Relaxed structures: C2/m As2Te3(100) on P4/nmm BaZrN2(001)

2 cells of As2Te3(100) on 5 of BaZrN2(001), with [010] along [100]; the film is strained by +3.8% and +3.5% in the plane and −1.4% along its normal. The learned potential PET-MAD placed the film on the substrate, for up to three pairs of terminations. DFT then relaxed up to 6 Å on each side of the interface, with the rest of the substrate held and the rest of the film rigid, and the same atoms of each slab alone.

The strained slab of C2/m As2Te3(100) alone (32 As and 48 Te atoms), relaxed in r2SCAN+rVV10:
80
Lattice="4.1627 0 0 0 20.8133 0 0 0 40.96" pbc="T T F"
Te 3.797 5.563 6.603
Te 3.797 15.97 6.603
As 1.715 6.917 7.768
As 1.715 17.324 7.767
Te 1.716 2.32 7.983
Te 1.716 12.727 7.983
As 3.796 3.893 9.118
As 3.796 14.3 9.118
Te 3.799 9.503 9.243
Te 3.799 19.91 9.243
Te 1.717 5.788 10.116
Te 1.717 16.195 10.116
As 1.715 0.885 10.344
As 1.715 11.291 10.344
Te 3.797 2.49 11.471
As 3.803 8.171 11.501
Te 3.797 12.896 11.471
As 3.803 18.578 11.501
Te 1.722 9.449 12.781
Te 1.722 19.855 12.781
Te 1.714 5.088 13.758
Te 1.714 15.495 13.758
As 3.797 6.387 14.966
As 3.797 16.794 14.966
Te 3.785 1.633 15.133
Te 3.785 12.039 15.133
As 1.708 3.274 16.237
As 1.708 13.68 16.237
Te 1.708 8.774 16.462
Te 1.708 19.18 16.462
Te 3.795 5.152 17.282
Te 3.795 15.559 17.282
As 3.788 0.254 17.512
As 3.788 10.661 17.512
Te 1.706 1.897 18.615
Te 1.706 12.304 18.615
As 1.72 7.541 18.77
As 1.72 17.948 18.77
Te 3.804 8.834 19.984
Te 3.804 19.241 19.984
Te 3.795 4.474 20.961
Te 3.795 14.88 20.961
As 1.716 5.773 22.169
As 1.716 16.179 22.169
Te 1.704 1.018 22.336
Te 1.704 11.425 22.336
As 3.79 2.659 23.44
As 3.79 13.066 23.44
Te 3.789 8.159 23.665
Te 3.789 18.566 23.665
Te 1.713 4.538 24.485
Te 1.713 14.944 24.485
As 1.707 10.046 24.715
As 1.707 20.453 24.715
Te 3.787 1.283 25.818
Te 3.787 11.689 25.818
As 3.801 6.927 25.973
As 3.801 17.333 25.973
Te 1.722 8.22 27.187
Te 1.722 18.626 27.187
Te 1.714 3.859 28.164
Te 1.714 14.266 28.164
As 3.797 5.158 29.372
As 3.797 15.565 29.372
Te 3.789 0.414 29.471
Te 3.789 10.821 29.471
As 1.705 2.046 30.613
As 1.705 12.453 30.613
Te 1.711 7.574 30.849
Te 1.711 17.98 30.849
Te 3.787 3.876 31.667
Te 3.787 14.283 31.667
As 3.788 9.468 31.85
As 3.788 19.874 31.85
Te 1.714 0.661 32.989
Te 1.714 11.068 32.989
As 1.72 6.452 33.205
As 1.72 16.859 33.205
Te 3.799 7.762 34.389
Te 3.799 18.169 34.389
